Relaxed structures: amorphous SiO2/HfO2 with an oxide layer of 75% Nb and 25% V

Each slab has the added oxide between SiO2 below and HfO2 above. Learned potentials melted, quenched and relaxed it. DFT then relaxed only its middle, for up to 12 steps.

A slab (Hf24Nb6O116Si24V2), relaxed in r2SCAN:
172
Lattice="10.5 0 0 0 10.5 0 0 0 30" pbc="T T F"
O 3.919 6.022 5.346
O 6.755 5.609 5.356
O 9.316 6.219 5.364
O 10.026 8.776 5.363
O 8.464 3.611 5.531
O 1.366 6.71 5.529
O 8.96 0.891 5.745
Si 8.218 5.173 5.93
Si 10.4 7.28 5.931
O 2.693 2.35 6.043
Si 5.292 5.45 6.03
O 5.055 3.831 6.097
O 0.951 0.298 6.21
Si 9.948 10.167 6.213
Si 8.991 2.382 6.45
Si 2.692 6.386 6.381
O 4.995 1.237 6.738
Si 4.161 2.634 6.715
O 0.071 2.704 6.722
Si 1.38 1.749 6.809
O 3.12 7.67 7.275
O 5.299 9.043 7.349
O 5.401 6.365 7.397
O 2.547 5.173 7.474
O 8.339 5.241 7.549
O 10.437 7.407 7.561
O 9.418 9.768 7.711
O 8.08 2.36 7.804
Si 5.199 0.071 7.864
Si 4.609 7.704 7.932
O 3.86 3.095 8.237
O 1.715 1.569 8.372
O 6.625 0.3 8.571
Si 9.597 8.398 8.561
O 3.906 0.121 8.842
Si 3.162 4.442 8.802
O 8.208 7.57 8.83
Si 7.474 1.548 9.012
Si 8.342 5.941 8.989
O 4.327 5.199 9.549
O 4.941 7.621 9.518
Si 2.696 0.983 9.552
O 6.891 5.612 9.625
O 2.027 4.109 9.869
O 10.391 8.607 9.938
O 9.451 5.372 9.974
Si 5.46 6.17 10.179
O 1.733 0.111 10.502
O 7.618 1.932 10.492
O 3.359 2.06 10.552
O 1.011 6.359 11.029
Si 2.561 3.326 11.224
Si 0.458 7.861 11.266
Si 10.098 5.605 11.445
O 5.529 6.101 11.753
O 1.295 2.957 12.068
O 3.665 4.167 12.051
O 9.581 7.197 12.078
Si 1.77 10.323 12.12
O 5.936 0.749 12.168
Si 7.134 1.851 12.168
O 1.403 8.732 12.154
O 6.618 3.35 12.438
O 9.836 4.543 12.533
O 3.3 0.043 12.566
O 0.568 0.534 12.928
O 8.496 1.404 12.884
Nb 5.192 4.54 13.101
O 9.055 9.401 13.124
Si 4.831 10.472 13.136
O 5.311 8.92 13.258
Si 9.575 0.372 13.61
Si 9.099 7.882 13.663
Nb 0.796 3.833 13.849
O 7.587 7.374 13.905
O 1.49 5.458 14.149
O 5.234 6.092 14.335
O 4.723 3.452 14.414
V 5.908 7.673 14.368
O 4.827 0.739 14.529
O 2.175 2.572 14.53
O 2.629 8.14 14.652
O 10.143 7.48 14.753
O 10.088 3.497 15.118
O 9.622 0.519 15.178
Nb 3.612 1.891 15.462
Nb 1.631 7.081 15.582
O 5.872 8.256 15.889
O 2.914 5.935 16.375
O 6.958 0.404 16.468
O 3.006 0.629 16.664
O 10.449 5.676 16.66
O 8.465 8.937 16.77
O 4.234 2.871 16.93
Nb 8.695 0.565 16.961
O 0.999 8.241 17.034
O 8.977 2.384 17.129
Nb 10.284 3.873 17.23
O 1.5 3.232 17.253
O 7.819 5.889 17.416
Hf 9.29 7.23 17.388
Hf 3.218 4.513 17.72
Hf 6.569 9.222 17.829
O 10.182 0.151 18.492
Hf 3.59 1.276 18.524
O 4.798 5.191 18.681
O 1.645 5.373 18.737
O 5.241 0.225 18.774
O 7.717 0.158 18.815
O 5.339 7.791 18.791
Hf 1.063 9.224 18.868
O 9.695 4.093 18.977
O 7.782 7.929 18.969
Hf 6.731 6.027 19.064
O 10.289 7.53 19.138
O 2.371 0.104 19.381
O 3.411 3.107 19.402
O 6.788 4.101 19.842
O 2.431 7.899 19.856
V 1.683 6.249 20.147
Hf 6.483 0.524 20.486
Hf 9.561 0.673 20.521
Hf 4.81 4.064 20.526
O 8.233 5.978 20.593
Hf 4.369 7.7 20.561
O 7.981 1.951 20.689
Hf 8.731 3.883 20.689
Hf 8.978 7.892 20.695
O 3.064 5.663 20.884
O 0.152 9.366 20.897
O 5.525 6.079 21.042
O 5.406 2.204 21.066
O 10.447 2.379 21.054
O 0.312 5.919 21.106
O 5.387 9.331 21.095
O 8.066 9.678 21.061
O 4.211 0.618 22.719
O 9.462 0.623 22.716
O 4.215 4.119 22.719
O 9.465 4.124 22.718
O 4.217 7.624 22.722
O 9.468 7.616 22.72
O 1.486 0.618 22.912
O 6.736 0.619 22.916
O 1.49 4.119 22.915
O 6.74 4.12 22.913
O 1.495 7.618 22.913
O 6.742 7.617 22.915
Hf 0.372 2.369 23.2
Hf 5.622 2.37 23.203
Hf 0.374 5.869 23.203
Hf 5.626 5.868 23.203
Hf 0.375 9.367 23.199
Hf 5.623 9.367 23.204
Hf 2.957 0.617 24.302
Hf 8.207 0.619 24.301
Hf 2.958 4.116 24.303
Hf 8.209 4.119 24.302
Hf 2.961 7.617 24.304
Hf 8.211 7.618 24.303
O 1.808 2.366 24.729
O 4.249 2.368 24.671
O 7.059 2.37 24.73
O 9.499 2.371 24.669
O 1.811 5.869 24.733
O 4.252 5.866 24.672
O 7.062 5.868 24.732
O 9.503 5.868 24.675
O 1.81 9.366 24.729
O 4.252 9.369 24.677
O 7.061 9.367 24.73
O 9.501 9.371 24.667

A slab (Hf24Nb6O116Si24V2), relaxed in r2SCAN:
172
Lattice="10.5 0 0 0 10.5 0 0 0 30" pbc="T T F"
O 10.09 9.16 5.306
O 9.346 1.275 5.39
O 10.116 6.56 5.375
O 9.196 4.045 5.521
O 2.081 8.043 5.615
Si 0.441 7.893 5.887
O 7.469 5.895 6.056
Si 9.2 10.285 6.082
Si 9.087 5.543 6.167
O 4.703 9.292 6.206
O 7.614 9.796 6.178
Si 9.341 2.633 6.311
O 5.853 1.203 6.372
O 4.55 5.86 6.362
Si 3.198 8.731 6.687
Si 6.062 10.117 6.717
O 5.995 3.833 6.833
Si 6.083 5.442 6.829
O 0.166 2.857 7.213
Si 6.465 2.39 7.315
O 8.076 2.392 7.29
O 2.293 9.936 7.282
O 0.282 7.858 7.529
O 10.027 10.475 7.487
O 1.754 5.787 7.63
Si 3.392 6.002 7.564
O 9.614 5.577 7.743
O 3.493 7.612 7.84
Si 1.002 10.329 8.181
O 6.267 6.156 8.272
Si 0.398 6.431 8.339
O 6.15 9.936 8.334
O 3.85 4.76 8.533
O 1.461 1.271 8.763
O 6.029 2.026 8.833
Si 0.568 2.601 8.755
O 1.509 3.766 9.345
Si 6.398 0.582 9.478
O 1.128 9.41 9.512
Si 3.076 3.871 9.678
O 9.793 2.448 9.771
O 3.714 2.395 9.881
Si 5.951 6.293 9.855
O 0.562 6.385 9.932
O 7.927 0.582 9.957
O 9.288 8.557 10.032
O 7.092 7.297 10.312
O 5.987 4.817 10.545
O 4.662 7.032 10.575
Si 0.053 9.324 10.681
O 5.418 0.515 10.765
Si 9.054 1.408 10.784
O 3.358 4.598 11.09
Si 8.321 7.831 11.11
O 10.161 0.283 11.241
Si 4.392 1.701 11.188
Si 0.224 6.566 11.519
Si 4.874 4.463 11.7
O 9.122 6.556 11.731
O 0.628 8.216 11.803
O 3.267 0.95 12.054
O 8.348 2.127 12.064
O 5.081 2.897 12.091
Si 4.556 7.139 12.227
O 8.062 8.946 12.226
O 0.849 5.486 12.518
O 3.042 7.567 12.592
O 1.38 2.667 12.836
O 4.944 5.639 12.808
O 5.601 8.16 12.911
Si 2.24 1.378 13.222
O 1.4 10.497 13.438
Nb 1.891 8.677 13.675
Nb 6.904 9.336 13.71
V 8.432 1.957 13.88
Nb 0.897 4.185 14.014
O 5.678 0.168 14.105
O 8.488 0.295 14.088
O 9.798 2.846 14.264
O 2.651 4.435 14.507
O 3.124 1.692 14.578
O 0.545 7.912 14.631
O 3.208 9.038 14.867
O 7.283 2.461 15.059
O 10.326 5.408 15.084
O 7.313 8.534 15.254
Hf 4.356 0.105 15.654
O 1.217 3.196 15.882
Nb 3.282 3.23 15.988
O 4.452 4.719 16.302
Nb 0.026 6.892 16.283
O 4.903 1.956 16.434
O 2.687 0.08 16.839
O 1.716 7.381 16.909
O 5.076 9.227 16.899
O 9.113 7.798 16.997
Hf 6.938 2.156 17.117
O 6.103 6.736 17.305
Hf 7.039 8.537 17.323
Si 5.446 5.289 17.468
O 8.742 2.978 17.628
Hf 0.164 3.302 17.635
O 7.425 0.232 17.719
O 10.462 5.407 17.712
Hf 2.948 8.735 17.736
O 2.728 2.919 17.765
O 6.507 4.115 17.804
O 0.425 1.529 18.609
Hf 2.455 1.105 18.7
O 4.466 5.272 18.795
O 1.415 9.52 18.798
O 8.197 5.789 19.073
O 3.964 10.269 19.053
O 6.53 2.076 19.226
O 7.419 8.69 19.317
O 3.641 7.622 19.392
O 0.425 3.882 19.645
Nb 10.193 5.757 19.663
O 1.099 6.939 19.715
Hf 7.526 3.837 19.766
Hf 7.594 0.416 19.872
V 4.299 6.064 20.305
O 8.677 2.241 20.361
O 2.162 1.695 20.528
Hf 0.626 8.793 20.477
Hf 0.217 1.957 20.648
Hf 7.511 6.989 20.583
Hf 4.347 9.16 20.614
O 9.45 7.502 20.674
O 6.144 5.027 20.819
O 5.545 7.48 20.835
O 9.71 10.38 20.781
O 2.965 5.291 20.865
O 9.12 4.844 21.049
O 6.04 10.268 20.985
O 2.419 9.43 21.173
O 0.676 1.113 22.644
O 4.187 1.107 22.649
O 7.687 1.112 22.646
O 0.671 6.36 22.641
O 4.187 6.357 22.643
O 7.675 6.363 22.644
O 0.676 3.837 22.835
O 4.179 3.831 22.833
O 7.677 3.836 22.837
O 0.682 9.087 22.831
O 4.184 9.084 22.836
O 7.683 9.085 22.841
Hf 2.428 4.95 23.122
Hf 5.928 4.954 23.127
Hf 9.425 4.955 23.125
Hf 2.433 10.203 23.128
Hf 5.935 10.203 23.13
Hf 9.432 10.207 23.128
Hf 0.677 2.37 24.226
Hf 4.18 2.369 24.228
Hf 7.679 2.369 24.228
Hf 0.678 7.62 24.221
Hf 4.181 7.617 24.225
Hf 7.681 7.617 24.229
O 2.429 1.078 24.595
O 5.936 1.079 24.599
O 9.432 1.079 24.602
O 2.429 6.327 24.587
O 5.93 6.328 24.601
O 9.426 6.329 24.597
O 2.428 3.519 24.653
O 5.925 3.52 24.657
O 9.427 3.521 24.655
O 2.429 8.767 24.653
O 5.929 8.769 24.658
O 9.435 8.77 24.655

A slab (Hf24Nb6O116Si24V2), relaxed in r2SCAN:
172
Lattice="10.5 0 0 0 10.5 0 0 0 30" pbc="T T F"
O 8.869 8.301 5.329
O 10.175 5.834 5.45
O 0.759 0.532 5.586
O 0.396 3.266 5.632
O 6.502 7.397 5.576
O 6.655 10.052 5.579
O 6.299 2.237 5.715
O 8.28 4 5.73
O 0.887 8.255 5.891
Si 10.03 7.358 6.016
Si 7.415 8.677 5.973
Si 9.808 4.388 6.124
O 5.803 4.938 6.128
Si 6.811 3.659 6.322
Si 0.844 1.93 6.437
Si 6.358 0.833 6.56
Si 0.954 9.727 6.572
Si 6.037 6.415 6.771
O 2.39 1.992 7
O 2.43 9.941 7.24
O 4.859 0.7 7.276
O 4.779 7.23 7.413
O 7.738 0.859 7.458
O 10.222 1.77 7.636
O 9.678 7.114 7.58
O 7.6 8.695 7.615
O 10.159 9.803 7.594
Si 3.263 0.778 7.71
O 9.866 4.404 7.739
O 6.827 3.411 7.918
O 7.197 6.24 7.93
Si 9.21 0.554 8.105
Si 8.287 7.394 8.348
O 2.878 5.903 8.48
O 4.265 3.652 8.737
Si 3.914 7.117 8.756
O 1.645 3.719 8.993
Si 0.098 4.174 9.131
Si 5.831 3.408 9.172
O 3.101 0.927 9.314
Si 3.003 4.502 9.275
O 3.027 8.343 9.336
O 8.876 0.26 9.684
O 5.874 1.952 9.86
O 0.065 5.572 9.912
O 8.684 7.436 9.914
O 9.943 3.007 10.033
O 4.888 6.712 9.995
O 6.397 4.452 10.277
Si 10.033 6.879 10.677
O 0.729 7.954 10.685
Si 2.288 8.36 10.804
Si 2.785 0.852 10.905
O 3.262 4.841 10.856
Si 8.526 0.286 11.273
O 1.603 1.91 11.313
Si 4.147 6.137 11.339
O 2.297 9.873 11.33
Si 5.695 1.637 11.44
Si 0.077 2.478 11.441
O 6.973 0.664 11.73
O 4.2 1.076 11.684
O 3.118 7.327 11.79
O 9.562 1.336 11.937
Si 6.362 4.446 11.907
O 9.716 6.383 12.185
O 8.635 9.422 12.151
O 5.829 2.98 12.338
O 5.312 5.629 12.349
O 10.449 3.774 12.411
O 7.841 4.628 12.501
Si 9.395 4.935 12.832
Nb 7.848 9.652 13.947
O 9.567 5 14.438
O 5.987 9.838 14.365
O 1.952 0.207 14.653
O 8.623 0.549 14.718
O 8.378 8.284 15.021
O 5.09 1.8 15.819
O 4.692 5.531 15.927
O 8.457 2.884 16.133
Nb 8.96 4.738 16.169
O 1.232 8.697 16.166
Hf 5.346 10.315 16.173
V 1.698 10.449 16.176
O 2.208 2.361 16.295
O 7.465 5.727 16.294
O 1.934 5.505 16.363
O 0.052 0.638 16.616
O 9.936 6.626 16.701
O 7.132 0.218 16.847
O 6.051 8.212 16.777
Nb 8.759 1.149 16.856
O 3.374 10.07 16.886
Hf 8.136 7.764 17.02
Nb 4.921 6.678 17.179
Nb 1.228 7.099 17.197
V 5.011 2.602 17.348
Nb 1.994 3.792 17.271
O 10.386 4.033 17.388
O 3.282 7.553 17.539
O 6.357 3.351 17.778
O 3.847 3.83 18.079
O 8.751 9.212 18.203
O 4.937 1.182 18.374
O 8.161 6.553 18.61
O 8.68 1.489 18.711
O 1.166 8.237 18.807
O 1.757 0.378 18.865
O 1.186 5.75 18.893
O 1.578 3.058 19.016
O 5.125 6.054 19.004
Hf 2.965 9.311 19.005
Hf 10.391 4.108 19.468
O 4.937 9.23 19.596
O 8.426 4.048 19.82
Hf 4.796 4.129 20.119
Hf 8.575 9.316 20.18
Hf 5.057 0.873 20.409
Hf 1.705 1.556 20.421
O 3.626 2.462 20.477
O 6.24 2.612 20.519
Hf 8.232 6.142 20.475
Hf 1.153 6.991 20.496
O 3.022 7.834 20.532
Hf 8.284 2.095 20.591
Hf 5.059 7.336 20.629
O 9.763 7.767 20.61
O 7.03 7.902 20.678
O 10.346 2.571 20.758
O 7.005 0.184 20.884
O 3.164 0.037 20.956
O 9.926 0.042 20.968
O 3.45 5.25 21.008
O 6.39 5.357 21.027
O 10.268 5.406 21.018
O 1.432 1.313 22.617
O 4.935 1.308 22.616
O 8.44 1.312 22.62
O 1.435 6.564 22.629
O 4.938 6.559 22.626
O 8.443 6.561 22.625
O 1.439 4.037 22.825
O 4.935 4.032 22.814
O 8.44 4.035 22.82
O 1.439 9.284 22.817
O 4.94 9.282 22.811
O 8.444 9.284 22.814
Hf 6.688 5.15 23.106
Hf 3.188 5.151 23.112
Hf 10.19 5.153 23.113
Hf 3.19 10.399 23.096
Hf 6.691 10.399 23.1
Hf 10.191 10.403 23.103
Hf 1.437 2.561 24.207
Hf 4.936 2.561 24.202
Hf 8.438 2.564 24.207
Hf 1.44 7.817 24.212
Hf 4.941 7.815 24.206
Hf 8.442 7.815 24.207
O 3.185 1.268 24.568
O 6.687 1.268 24.573
O 10.188 1.271 24.577
O 3.189 3.71 24.639
O 6.684 3.71 24.63
O 10.187 3.712 24.639
O 3.19 6.522 24.583
O 6.693 6.519 24.577
O 10.189 6.523 24.587
O 3.193 8.964 24.63
O 6.691 8.962 24.628
O 10.191 8.966 24.634

A slab (Hf24Nb6O116Si24V2), relaxed in r2SCAN:
172
Lattice="10.5 0 0 0 10.5 0 0 0 30" pbc="T T F"
O 4.819 0.511 5.381
O 2.461 5.691 5.544
O 5.513 8.206 5.533
O 1.726 8.403 5.648
O 7.354 10.024 5.649
O 10.147 10.12 5.621
O 2.208 0.648 5.709
O 3.628 3.132 5.735
O 5.112 5.533 5.721
O 7.657 6.452 5.686
O 10.402 6.494 5.915
Si 5.764 9.775 5.976
Si 3.611 1.467 6.057
Si 3.704 4.766 6.147
Si 6.106 6.777 6.124
Si 1.202 9.896 6.127
Si 1.471 6.856 6.182
Si 8.765 9.824 6.465
Si 8.962 6.721 6.656
O 8.879 8.307 7.061
O 5.441 9.821 7.583
O 8.666 0.412 7.655
O 3.866 1.414 7.658
O 6.324 6.992 7.73
O 1.096 9.805 7.732
O 8.414 3.063 7.803
O 3.632 4.993 7.768
O 1.766 6.825 7.791
O 8.94 5.704 7.936
Si 5.03 0.634 8.474
O 6.371 1.542 8.525
Si 7.987 1.631 8.452
Si 3.048 6.274 8.613
Si 8.961 4.293 8.733
O 4.09 7.516 8.811
Si 1.095 0.351 9.001
O 1.956 1.773 8.98
O 0.04 3.918 9.093
Si 5.674 7.337 9.128
O 10.279 1.253 9.465
Si 0.741 2.607 9.738
O 6.517 8.585 9.703
O 4.858 0.015 10.032
O 8.043 4.502 10.04
O 2.455 5.641 9.966
O 8.067 1.955 10.126
O 1.445 9.91 10.25
O 5.571 6.273 10.359
O 0.842 7.527 10.94
Si 5.896 9.512 10.871
Si 7.565 3.25 10.984
O 1.232 2.95 11.227
O 9.466 9.504 11.246
O 5.967 3.325 11.314
Si 1.929 6.378 11.304
Si 0.529 9.065 11.282
O 7.005 10.333 11.689
Si 4.923 6.712 11.793
O 3.321 6.924 11.94
O 5.44 8.315 11.996
O 1.148 5.387 12.28
O 8.302 3.443 12.415
Si 8.485 10.175 12.371
O 3.597 3.517 12.515
Si 2.144 2.784 12.566
O 2.408 1.193 12.675
Si 5.201 3.836 12.67
O 5.338 5.488 12.776
O 1.005 9.39 12.779
O 8.941 1.063 13.045
O 3.554 9.423 13.263
Si 2.198 10.273 13.386
O 9.052 6.511 13.533
O 8.418 9.182 13.646
O 1.241 3.228 13.881
Nb 0.047 5.295 13.867
O 5.907 3.107 13.951
Nb 8.453 2.577 14.166
Nb 5.023 9.133 14.431
O 5.725 0.229 14.511
V 8.127 7.678 14.477
O 6.318 7.717 14.567
O 9.204 4.16 14.734
O 1.807 0.003 14.93
O 0.957 6.082 15.054
O 9.916 1.925 15.493
O 3.378 2.275 15.483
O 7.457 2.127 15.741
Nb 1.459 2.277 15.769
Nb 5.296 2.285 15.848
O 8.692 7.745 15.951
O 3.906 8.957 15.963
Nb 2.205 9.519 16.658
O 1.229 3.657 16.842
O 5.529 3.73 16.907
O 1.169 8.101 16.884
O 5.404 0.909 17.024
O 8.823 0.115 17.101
O 1.317 0.807 17.068
V 8.788 1.672 17.096
O 7.54 2.05 18.433
O 10 2.25 18.378
O 10.043 5.783 18.638
O 2.389 9.697 18.571
O 2.037 5.825 18.731
O 4.772 5.998 18.711
O 7.275 5.881 18.78
O 4.885 9.23 18.775
Hf 5.861 4.283 18.948
Hf 0.664 7.444 18.934
O 7.365 9.277 18.877
O 10.339 9.351 18.938
Hf 5.963 0.485 19.025
O 2.068 2.39 19.01
Hf 0.866 4.143 18.977
O 5.094 2.379 19.099
Hf 0.837 0.656 19.153
Hf 6.037 7.598 19.236
Hf 8.661 5.759 20.224
Hf 8.574 2.322 20.259
O 9.803 3.97 20.349
Hf 3.364 5.914 20.267
Hf 3.471 9.333 20.315
Hf 8.756 9.335 20.294
Hf 3.53 2.387 20.361
O 9.751 7.497 20.447
O 4.54 0.528 20.539
O 9.786 0.712 20.501
O 4.503 4.242 20.501
O 7.236 4.005 20.604
O 1.978 7.684 20.573
O 7.245 0.666 20.713
O 1.981 4.212 20.74
O 4.568 7.599 20.674
O 2.018 0.497 20.777
O 7.285 7.558 20.801
O 3.142 2.346 22.393
O 8.395 2.347 22.411
O 3.138 5.845 22.392
O 8.39 5.85 22.41
O 3.144 9.359 22.394
O 8.399 9.356 22.411
O 0.613 2.347 22.597
O 5.869 2.349 22.603
O 0.61 5.846 22.593
O 5.865 5.851 22.597
O 0.616 9.348 22.599
O 5.87 9.351 22.602
Hf 1.73 0.599 22.879
Hf 6.984 0.6 22.896
Hf 1.726 4.097 22.876
Hf 6.98 4.099 22.893
Hf 1.725 7.597 22.875
Hf 6.98 7.6 22.894
Hf 4.39 2.348 23.983
Hf 9.647 2.344 23.993
Hf 4.388 5.848 23.981
Hf 9.644 5.845 23.992
Hf 9.649 9.347 23.994
Hf 4.392 9.352 23.982
O 3.095 4.1 24.35
O 3.096 7.601 24.344
O 0.296 0.596 24.414
O 3.099 0.603 24.354
O 5.539 0.599 24.416
O 8.353 0.599 24.372
O 0.292 4.096 24.411
O 5.535 4.101 24.411
O 8.349 4.098 24.367
O 0.292 7.593 24.409
O 5.535 7.599 24.412
O 8.35 7.599 24.367

A slab (Hf24Nb6O116Si24V2), relaxed in r2SCAN:
172
Lattice="10.5 0 0 0 10.5 0 0 0 30" pbc="T T F"
O 3.032 5.545 5.405
O 1.016 7.548 5.439
O 3.666 2.724 5.481
O 10.329 9.98 5.63
O 8.821 7.913 5.706
O 6.169 8.656 5.83
O 4.324 0.111 5.866
O 1.853 0.997 6.013
O 9.912 2.078 6.126
O 6.963 6.157 6.07
Si 2.386 6.914 6.087
O 3.54 8.05 6.067
Si 10.304 8.427 6.108
Si 3.625 4.202 6.171
Si 3.38 1.358 6.333
Si 0.332 0.782 6.448
Si 7.364 7.682 6.373
Si 4.714 9.126 6.411
O 5.187 4.408 6.538
O 7.902 3.769 6.558
O 10.488 4.592 6.85
Si 6.7 4.818 6.916
Si 9.413 3.357 6.994
O 2.556 3.998 7.394
O 1.871 6.428 7.57
O 10.494 8.426 7.738
Si 1.29 4.928 7.806
O 3.558 1.579 7.94
O 7.48 7.823 7.973
O 4.841 9.188 8.012
O 0.295 0.471 8.052
O 6.757 5.049 8.527
O 9.469 2.91 8.554
Si 10.331 9.633 8.828
O 4.723 3.605 9.154
O 8.767 9.752 9.223
Si 4.299 2.046 9.271
O 0.817 4.648 9.319
O 5.488 0.944 9.412
Si 7.722 8.521 9.447
Si 5.081 9.867 9.441
Si 10.399 3.395 9.818
Si 5.984 4.383 9.805
O 6.326 9.056 10.024
O 0.79 9.275 10.028
O 3.742 9.677 10.337
O 0.903 2.306 10.432
O 3.406 1.896 10.578
O 7.038 3.478 10.619
O 8.312 7.743 10.785
O 5.35 5.244 11.005
O 9.529 3.814 11.082
O 4.048 7.315 11.176
Si 2.062 1.791 11.419
Si 3.527 8.75 11.648
Si 0.854 9.471 11.618
Si 8.099 3.796 11.801
O 1.533 0.379 11.937
Si 4.444 6.045 12.04
O 1.997 8.454 12.133
Si 8.494 8.512 12.247
O 9.883 9.362 12.214
O 8.027 5.197 12.606
O 7.248 9.506 12.558
O 3.146 5.315 12.685
O 2.517 2.461 12.825
O 4.404 9.364 12.839
O 7.935 2.654 12.947
O 0.532 5.675 13.2
O 5.34 6.565 13.332
O 8.704 7.546 13.543
Si 2.009 5.419 13.854
Nb 5.896 9.892 13.914
Nb 9.333 5.674 14.029
O 6.147 1.23 14.141
O 0.576 1.596 14.339
Si 1.978 2.437 14.341
O 5.868 4.068 14.366
O 1.818 4.011 14.636
Nb 7.295 2.635 14.744
V 5.86 5.709 14.756
O 8.972 4.026 14.9
O 2.407 6.471 15.002
O 6.886 8.96 15.092
O 9.791 9.632 15.195
O 7.365 6.205 15.288
O 4.469 9.973 15.422
V 10.119 0.753 15.555
O 9.812 6.515 15.642
O 8.537 1.507 15.655
O 2.795 1.902 15.656
Hf 8.581 8.11 15.856
O 4.932 6.075 16.171
O 7.202 3.568 16.496
Nb 4.152 0.636 16.796
O 5.456 1.74 16.775
O 0.215 3.626 16.856
Hf 2.905 6.363 16.911
O 0.375 0.972 16.961
Nb 8.857 3.918 17.236
O 3.016 4.339 17.192
Nb 1.868 2.942 17.445
O 7.159 8.001 17.442
O 2.335 8.284 17.477
O 9.579 8.54 17.596
O 2.678 1.246 18.107
Hf 6.173 6.26 18.051
O 8.435 5.484 18.196
O 1.269 6.04 18.249
O 4.346 6.991 18.459
O 4.763 10.065 18.462
O 5.621 4.459 18.583
O 8.863 2.875 18.734
Hf 0.624 8.025 18.679
O 8.736 0.039 19.13
Hf 3.382 8.612 19.228
Hf 8.034 8.674 19.158
O 1.699 3.23 19.286
O 1.486 9.716 19.461
O 6.992 6.941 19.799
O 9.567 7.578 20.012
Hf 2.034 1.099 20.151
Hf 1.816 5.297 20.17
O 2.174 7.301 20.156
Hf 5.388 0.411 20.279
Hf 8.771 1.541 20.256
O 6.666 1.947 20.256
O 4.018 1.957 20.314
Hf 5.331 3.595 20.255
Hf 8.618 5.72 20.307
O 0.191 1.533 20.615
O 10.443 4.823 20.741
O 6.893 9.615 20.707
O 7.16 4.437 20.848
O 3.587 4.581 20.781
O 3.632 9.886 20.813
O 1.795 0.567 22.427
O 5.302 0.569 22.422
O 8.805 0.563 22.431
O 1.791 5.814 22.427
O 5.301 5.814 22.423
O 8.797 5.813 22.427
O 1.795 3.29 22.616
O 5.298 3.293 22.616
O 8.796 3.286 22.616
O 1.8 8.542 22.618
O 5.303 8.544 22.607
O 8.806 8.539 22.618
Hf 0.045 4.409 22.909
Hf 3.546 4.41 22.909
Hf 7.049 4.41 22.91
Hf 0.052 9.662 22.916
Hf 3.552 9.662 22.905
Hf 7.056 9.662 22.905
Hf 1.798 1.825 24.008
Hf 5.3 1.827 24.005
Hf 8.798 1.825 24.011
Hf 1.796 7.076 24.007
Hf 5.299 7.079 24
Hf 8.799 7.074 24.009
O 0.053 0.537 24.388
O 3.554 0.537 24.372
O 7.05 0.538 24.374
O 0.046 2.977 24.436
O 3.547 2.978 24.436
O 7.047 2.979 24.44
O 0.047 5.785 24.379
O 3.547 5.79 24.373
O 7.05 5.788 24.379
O 0.049 8.227 24.443
O 3.553 8.229 24.43
O 7.047 8.229 24.43
